Relaxed crystal structures

LiCl·H2O (Cmcm), relaxed in r2SCAN:
{"group": "Cmcm", "cell": {"a": 7.593, "b": 7.677, "c": 7.592}, "sites": [["Li", "4a", 0, 0, 0], ["Li", "4c", 0, 0.32, 0.25], ["O", "8f", 0, 0.2653, 0.5069], ["H", "16h", 0.1003, 0.3147, 0.5704], ["Cl", "8g", 0.2388, 0.0248, 0.25]]}

LiCl·H2O (Amm2), relaxed in r2SCAN:
{"group": "Amm2", "cell": {"a": 4.067, "b": 5.779, "c": 5.438}, "sites": [["O", "2a", 0, 0, 0], ["Li", "2a", 0, 0, 0.3445], ["Cl", "2b", 0.5, 0, 0.5534], ["H", "4c", 0.1895, 0, 0.8908]]}

LiBr·H2O (Amm2), relaxed in r2SCAN:
{"group": "Amm2", "cell": {"a": 4.26, "b": 6.155, "c": 5.707}, "sites": [["O", "2a", 0, 0, 0], ["Li", "2a", 0, 0, 0.3263], ["Br", "2b", 0.5, 0, 0.5502], ["H", "4c", 0.1808, 0, 0.8961]]}

Li7BiO2 (Fd-3m), relaxed in r2SCAN:
{"group": "Fd-3m", "origin": 2, "cell": {"a": 9.922}, "sites": [["O", "16c", 0, 0, 0], ["Bi", "8b", 0.375, 0.375, 0.375], ["Li", "48f", 0.3511, 0.125, 0.125], ["Li", "8a", 0.125, 0.125, 0.125]]}

Li6PoO2 (Fd-3m), relaxed in r2SCAN:
{"group": "Fd-3m", "origin": 2, "cell": {"a": 9.912}, "sites": [["O", "16c", 0, 0, 0], ["Po", "8b", 0.375, 0.375, 0.375], ["Li", "48f", 0.3206, 0.125, 0.125]]}

LiCl·H2O (Pmma), relaxed in r2SCAN:
{"group": "Pmma", "cell": {"a": 5.813, "b": 3.815, "c": 5.036}, "sites": [["Li", "2a", 0, 0, 0], ["O", "2e", 0.25, 0, 0.277], ["Cl", "2f", 0.25, 0.5, 0.7729], ["H", "4k", 0.25, 0.1983, 0.3996]]}

LiCl·H2O (Imma), relaxed in r2SCAN:
{"group": "Imma", "cell": {"a": 7.567, "b": 5.852, "c": 5.062}, "sites": [["Li", "4a", 0, 0, 0], ["O", "4e", 0, 0.25, 0.2653], ["Cl", "4d", 0.25, 0.25, 0.75], ["H", "8i", 0.1, 0.25, 0.388]]}

LiI·H2O (Imma), relaxed in r2SCAN:
{"group": "Imma", "cell": {"a": 8.742, "b": 6.358, "c": 5.608}, "sites": [["Li", "4a", 0, 0, 0], ["O", "4e", 0, 0.25, 0.2356], ["I", "4d", 0.25, 0.25, 0.75], ["H", "8i", 0.0873, 0.25, 0.3442]]}

LiI·H2O (Amm2), relaxed in r2SCAN:
{"group": "Amm2", "cell": {"a": 4.559, "b": 6.742, "c": 6.102}, "sites": [["O", "2a", 0, 0, 0], ["Li", "2a", 0, 0, 0.3036], ["I", "2b", 0.5, 0, 0.5459], ["H", "4c", 0.1688, 0, 0.9031]]}

LiCl·H2O (P2/c), relaxed in r2SCAN:
{"group": "P2/c", "cell": {"a": 5.42, "b": 5.394, "c": 9.772, "beta": 128.91}, "sites": [["Li", "2a", 0, 0, 0], ["Li", "2e", 0, 0.6721, 0.25], ["O", "4g", 0.7355, 0.7281, 0.9924], ["H", "4g", 0.5177, 0.7825, 0.9335], ["H", "4g", 0.7024, 0.5777, 0.9267], ["Cl", "2e", 0, 0.2043, 0.25], ["Cl", "2f", 0.5, 0.7387, 0.25]]}
